Relaxed surfaces of TiGeNi6 (Fm-3m)

Miller indices refer to the conventional cell with roughly a = 7.1 Å. A slab's termination, or an adsorbate's site, needn't be the most stable one. Unless it was free, the lattice is the bulk crystal's, which may come from another functional.

A (111) slab (2 Ge, 12 Ni and 2 Ti atoms), relaxed in RPBE with the first 8 atoms held:
16
Lattice="5.1276 0 0 -2.5638 4.4406 0 0 0 20.98" pbc="T T F"
Ge 0 2.96 6.098
Ni 1.279 0.738 6.152
Ni 3.849 0.738 6.152
Ni 2.564 2.964 6.152
Ti 0 0 8.193
Ni 2.564 0 8.193
Ni -1.282 2.22 8.193
Ni 1.282 2.22 8.193
Ni 0 1.497 10.3
Ge 2.564 1.48 10.276
Ni -1.267 3.692 10.3
Ni 1.267 3.692 10.3
Ni 1.3 0.75 12.319
Ni 3.828 0.75 12.319
Ni 2.564 2.94 12.319
Ti 0 2.96 12.454

A (111) slab (2 Ge, 12 Ni and 2 Ti atoms), relaxed in RPBE with the first 8 atoms held:
16
Lattice="5.1276 0 0 -2.5638 4.4406 0 0 0 20.98" pbc="T T F"
Ti 0 2.96 6.044
Ni 1.298 0.749 6.162
Ni 3.829 0.749 6.162
Ni 2.564 2.942 6.162
Ni 0 1.48 8.193
Ge 2.564 1.48 8.193
Ni -1.282 3.701 8.193
Ni 1.282 3.701 8.193
Ni 2.564 0.005 10.273
Ni 1.286 2.218 10.273
Ni 3.841 2.218 10.273
Ti 0 0 10.351
Ni 1.283 0.74 12.341
Ni 3.845 0.74 12.341
Ni 2.564 2.96 12.341
Ge 0 2.96 12.373

A (111) slab with CO added as an adsorbate (1 C, 2 Ge, 12 Ni, 1 O and 2 Ti atoms), relaxed in RPBE with the first 8 atoms held:
18
Lattice="5.1276 0 0 -2.5638 4.4406 0 0 0 20.98" pbc="T T F"
Ge 0 2.96 6.098
Ni 1.279 0.738 6.152
Ni 3.849 0.738 6.152
Ni 2.564 2.964 6.152
Ti 0 0 8.193
Ni 2.564 0 8.193
Ni -1.282 2.22 8.193
Ni 1.282 2.22 8.193
Ge 2.564 1.48 10.243
Ni 0 1.506 10.321
Ni -1.26 3.688 10.321
Ni 1.259 3.688 10.321
Ni 1.288 0.744 12.374
Ni 3.839 0.744 12.374
Ni 2.563 2.954 12.374
Ti -0.001 2.961 12.455
C 2.564 1.48 13.697
O 2.563 1.481 14.894

A (111) slab with CO added as an adsorbate (1 C, 2 Ge, 12 Ni, 1 O and 2 Ti atoms), relaxed in RPBE with the first 8 atoms held:
18
Lattice="5.1276 0 0 -2.5638 4.4406 0 0 0 20.98" pbc="T T F"
Ge 0 2.96 6.098
Ni 1.279 0.738 6.152
Ni 3.849 0.738 6.152
Ni 2.564 2.964 6.152
Ti 0 0 8.193
Ni 2.564 0 8.193
Ni -1.282 2.22 8.193
Ni 1.282 2.22 8.193
Ni 0.003 1.503 10.3
Ge 2.524 1.503 10.281
Ni -1.268 3.693 10.297
Ni 1.264 3.686 10.3
Ni 3.718 0.814 12.259
Ni 1.169 0.751 12.435
Ni 2.498 3.053 12.435
Ti -0.039 2.983 12.462
C -2.037 4.137 13.894
O -2.144 4.198 15.072
